Relaxed structures from a DFT study of the etch step (*N)2(*NH)Si(NH2) + HF(g) + NH3(g) → (*N)2(*NH)SiF + NH3(g) + NH3(g) (HF replacing NH2, with NH3 as the proton's relay) on amorphous Si3N4 with 4.3 NH2 and 4.3 NH per nm²

They can include metastable forms, forms that only their symmetry keeps from distorting, and reference structures, such as a clean host or a free molecule. Many lattices were held, and may come from another functional. Learned potentials proposed many of the starting structures, and made any amorphous part.

A slab (1 F, 32 H, 47 N and 31 Si atoms), relaxed in r2SCAN+rVV10 with the first 39 atoms held:
111
Lattice="10.7284 0 0 0.5929 10.8538 0 0 0 25" pbc="T T F"
H 2.188 4.547 6
H 5.754 2.33 6.18
H 10.494 4.261 6.169
H 3.997 7.335 6.398
H 6.981 8.052 6.418
H 3.483 2.948 6.589
H 6.258 10.457 6.727
H 5.228 4.859 6.786
Si 1.007 4.577 6.898
H 1.956 8.568 7.009
H 10.335 1.802 7.179
N 3.734 6.919 7.282
Si 5.192 1.868 7.478
N 3.711 2.662 7.536
N 8.811 6.255 7.483
H 2.967 10.382 7.474
N 5.474 0.144 7.553
H 8.732 0.884 7.606
H 11.187 8.916 7.608
N 0.959 6.191 7.706
Si 7.428 7.49 7.714
N 8.138 0.096 7.828
Si 4.791 5.75 7.882
Si 2.231 7.385 7.867
N 10.335 8.554 8.019
N 1.193 3.546 8.275
Si 10.277 6.88 8.401
N 3.258 10.443 8.433
Si 10.619 2.415 8.501
N 6.178 6.616 8.522
Si 6.697 0.455 8.707
N 6.376 2.136 8.839
Si 2.889 3.427 8.774
Si 9.291 9.658 8.783
Si 8.696 4.95 8.914
N 7.897 8.588 8.904
N 9.094 3.269 8.985
N 3.942 4.813 9.137
N 2.371 7.853 9.543
Si 2.265 0.796 9.619
N 0.545 1.142 9.56
Si 3.488 9.26 9.629
Si 7.492 3.033 9.837
N 9.801 5.96 9.786
N 7.274 4.744 9.892
N 3.075 2.27 10.01
N 4.98 8.628 9.998
Si 6.637 8.917 10.041
Si 6.424 6.205 10.218
N 7.103 10.532 10.338
N 9.647 10.529 10.306
Si 3.925 5.094 10.821
N 3.423 10.556 10.809
Si 10.525 0.274 10.892
Si 1.967 7.074 11.096
N 7.025 7.596 11.113
N 5.005 6.288 11.229
N 2.306 5.348 11.29
Si 10.028 5.752 11.449
N 7.775 2.467 11.459
Si 8.428 10.332 11.499
Si 3.656 2.457 11.634
N 4.642 3.802 11.629
Si 4.708 7.942 11.621
N 0.969 9.69 11.602
N 11.11 7.061 11.737
N 10.517 4.108 11.816
N 3.031 7.994 12.144
N 4.734 1.264 12.233
N 10.478 1.365 12.262
Si 9.411 2.774 12.28
N 8.972 8.862 12.344
Si 4.376 10.702 12.262
Si 1.438 4.265 12.37
Si 10.641 8.58 12.402
Si 6.448 1.76 12.541
H 5.011 4.124 12.52
N 8.729 6.034 12.522
N 2.226 2.719 12.606
Si 7.921 7.522 12.559
N 5.247 9.276 12.598
Si 2.144 9.374 12.833
N 7.378 0.372 12.879
Si 1.259 1.406 13.22
H 8.582 5.321 13.234
N 2.935 10.845 13.314
H 5.817 9.119 13.428
H 7.9 10.687 13.73
H 1.535 6.069 13.829
N 6.215 2.729 13.94
N 8.987 3.226 13.897
N 1.453 5.062 13.939
N 0.855 8.815 13.865
H 6.634 3.644 14.044
N 7.077 7.721 14.05
H 5.251 2.774 14.234
H 6.456 6.964 14.337
H 8.298 2.648 14.367
F 5.396 5.446 14.446
H 9.825 3.218 14.476
H 0.615 4.886 14.487
H 0.945 8.151 14.621
N 0.736 1.831 14.819
H 7.686 7.966 14.821
H 4.655 4.949 15.019
H 10.712 1.231 15.146
H 2.782 4.478 15.068
H 1.482 1.78 15.504
N 3.616 4.308 15.678
H 3.742 3.311 15.812
H 3.438 4.719 16.588

A slab (1 F, 32 H, 47 N and 31 Si atoms), relaxed in r2SCAN+rVV10 with the first 39 atoms held:
111
Lattice="10.7284 0 0 0.5929 10.8538 0 0 0 25" pbc="T T F"
H 2.188 4.547 6
H 5.754 2.33 6.18
H 10.494 4.261 6.169
H 3.997 7.335 6.398
H 6.981 8.052 6.418
H 3.483 2.948 6.589
H 6.258 10.457 6.727
H 5.228 4.859 6.786
Si 1.007 4.577 6.898
H 1.956 8.568 7.009
H 10.335 1.802 7.179
N 3.734 6.919 7.282
Si 5.192 1.868 7.478
N 3.711 2.662 7.536
N 8.811 6.255 7.483
H 2.967 10.382 7.474
N 5.474 0.144 7.553
H 8.732 0.884 7.606
H 11.187 8.916 7.608
N 0.959 6.191 7.706
Si 7.428 7.49 7.714
N 8.138 0.096 7.828
Si 4.791 5.75 7.882
Si 2.231 7.385 7.867
N 10.335 8.554 8.019
N 1.193 3.546 8.275
Si 10.277 6.88 8.401
N 3.258 10.443 8.433
Si 10.619 2.415 8.501
N 6.178 6.616 8.522
Si 6.697 0.455 8.707
N 6.376 2.136 8.839
Si 2.889 3.427 8.774
Si 9.291 9.658 8.783
Si 8.696 4.95 8.914
N 7.897 8.588 8.904
N 9.094 3.269 8.985
N 3.942 4.813 9.137
N 2.371 7.853 9.543
Si 2.259 0.798 9.612
N 0.538 1.144 9.565
Si 3.473 9.262 9.638
Si 7.494 3.03 9.845
N 9.791 5.978 9.786
N 7.278 4.75 9.904
N 3.081 2.262 9.997
N 4.975 8.641 9.989
Si 6.623 8.931 10.007
Si 6.405 6.203 10.218
N 7.099 10.534 10.339
N 9.649 10.521 10.301
Si 3.919 5.077 10.825
N 3.399 10.565 10.81
Si 10.525 0.263 10.896
Si 2.002 7.068 11.116
N 6.935 7.642 11.148
N 4.994 6.274 11.227
N 2.306 5.336 11.296
Si 10.046 5.756 11.441
N 7.786 2.449 11.46
Si 8.432 10.302 11.485
Si 3.644 2.442 11.627
N 4.643 3.778 11.616
Si 4.783 7.947 11.629
N 0.958 9.673 11.607
N 10.515 4.114 11.782
N 0.411 7.041 11.759
N 3.079 8.018 12.141
N 4.715 1.249 12.249
N 10.461 1.347 12.273
Si 9.431 2.776 12.261
N 8.963 8.822 12.306
Si 4.325 10.7 12.277
Si 1.428 4.243 12.386
Si 10.636 8.555 12.405
Si 6.43 1.748 12.548
H 5.013 4.064 12.517
N 8.758 6.048 12.53
N 2.205 2.69 12.571
Si 7.892 7.496 12.566
N 5.223 9.287 12.696
Si 2.13 9.349 12.842
H 6.188 9.578 12.831
N 7.274 0.283 12.859
H 8.455 5.257 13.09
Si 1.258 1.398 13.241
N 2.902 10.821 13.326
H 8.16 10.83 13.775
N 6.276 2.752 13.911
N 9.042 3.286 13.875
N 0.841 8.794 13.871
N 1.326 4.805 14.022
N 6.996 7.447 14.011
H 6.966 3.474 14.067
H 0.964 5.746 14.133
H 6.178 7.992 14.23
H 5.375 3.023 14.287
H 9.833 3.766 14.297
H 8.671 2.604 14.525
H 2.21 4.719 14.528
H 0.946 8.108 14.606
H 7.292 6.85 14.767
N 0.914 1.774 14.894
H 0.764 2.765 15.063
F 3.957 4.012 15.206
H 0.178 1.227 15.323
H 4.237 1.078 15.387
H 3.833 3.015 15.574
H 2.671 1.496 15.713
N 3.658 1.701 15.942
H 3.833 1.509 16.921

A slab (1 F, 26 H, 45 N and 31 Si atoms), relaxed in r2SCAN+rVV10 with the first 39 atoms held:
103
Lattice="10.7284 0 0 0.5929 10.8538 0 0 0 25" pbc="T T F"
H 2.188 4.547 6
H 5.754 2.33 6.18
H 10.494 4.261 6.169
H 3.997 7.335 6.398
H 6.981 8.052 6.418
H 3.483 2.948 6.589
H 6.258 10.457 6.727
H 5.228 4.859 6.786
Si 1.007 4.577 6.898
H 1.956 8.568 7.009
H 10.335 1.802 7.179
N 3.734 6.919 7.282
Si 5.192 1.868 7.478
N 3.711 2.662 7.536
N 8.811 6.255 7.483
H 2.967 10.382 7.474
N 5.474 0.144 7.553
H 8.732 0.884 7.606
H 11.187 8.916 7.608
N 0.959 6.191 7.706
Si 7.428 7.49 7.714
N 8.138 0.096 7.828
Si 4.791 5.75 7.882
Si 2.231 7.385 7.867
N 10.335 8.554 8.019
N 1.193 3.546 8.275
Si 10.277 6.88 8.401
N 3.258 10.443 8.433
Si 10.619 2.415 8.501
N 6.178 6.616 8.522
Si 6.697 0.455 8.707
N 6.376 2.136 8.839
Si 2.889 3.427 8.774
Si 9.291 9.658 8.783
Si 8.696 4.95 8.914
N 7.897 8.588 8.904
N 9.094 3.269 8.985
N 3.942 4.813 9.137
N 2.371 7.853 9.543
Si 2.253 0.796 9.615
N 0.534 1.147 9.572
Si 3.471 9.261 9.638
Si 7.49 3.036 9.827
N 9.798 5.962 9.785
N 7.273 4.749 9.893
N 3.08 2.263 9.994
N 4.973 8.641 9.99
Si 6.621 8.93 10.009
Si 6.409 6.205 10.22
N 7.103 10.534 10.345
N 9.648 10.515 10.303
Si 3.925 5.077 10.826
N 3.389 10.56 10.81
Si 10.515 0.271 10.906
Si 2 7.073 11.109
N 6.941 7.643 11.145
N 4.998 6.274 11.229
N 2.312 5.342 11.29
N 7.745 2.445 11.44
Si 10.054 5.749 11.45
Si 8.439 10.274 11.49
Si 3.63 2.441 11.624
N 4.641 3.776 11.645
Si 4.78 7.948 11.632
N 0.954 9.689 11.628
N 0.408 7.053 11.723
N 10.529 4.104 11.811
N 3.074 8.017 12.146
N 4.713 1.237 12.192
N 10.425 1.358 12.282
Si 9.399 2.797 12.282
N 8.969 8.811 12.316
Si 4.312 10.695 12.277
Si 6.415 1.683 12.43
Si 1.451 4.261 12.396
Si 10.643 8.546 12.407
N 8.743 6.029 12.504
N 2.196 2.679 12.565
H 4.968 4.079 12.558
Si 7.896 7.48 12.565
N 5.217 9.287 12.694
H 6.18 9.577 12.85
N 7.245 0.256 12.857
Si 2.125 9.352 12.86
H 8.532 5.257 13.139
Si 1.227 1.402 13.231
N 2.897 10.836 13.33
F 6.275 2.619 13.737
H 7.633 0.055 13.767
N 8.914 3.317 13.844
N 1.478 5.029 13.938
N 0.846 8.759 13.875
H 2.081 5.834 14.04
N 6.976 7.414 13.999
H 8.106 2.953 14.323
H 6.244 8.06 14.25
H 9.682 3.503 14.477
H 0.946 8.022 14.561
N 0.726 1.87 14.815
H 1.521 4.43 14.751
H 7.384 6.961 14.803
H 10.611 1.411 15.138
H 1.445 1.746 15.518
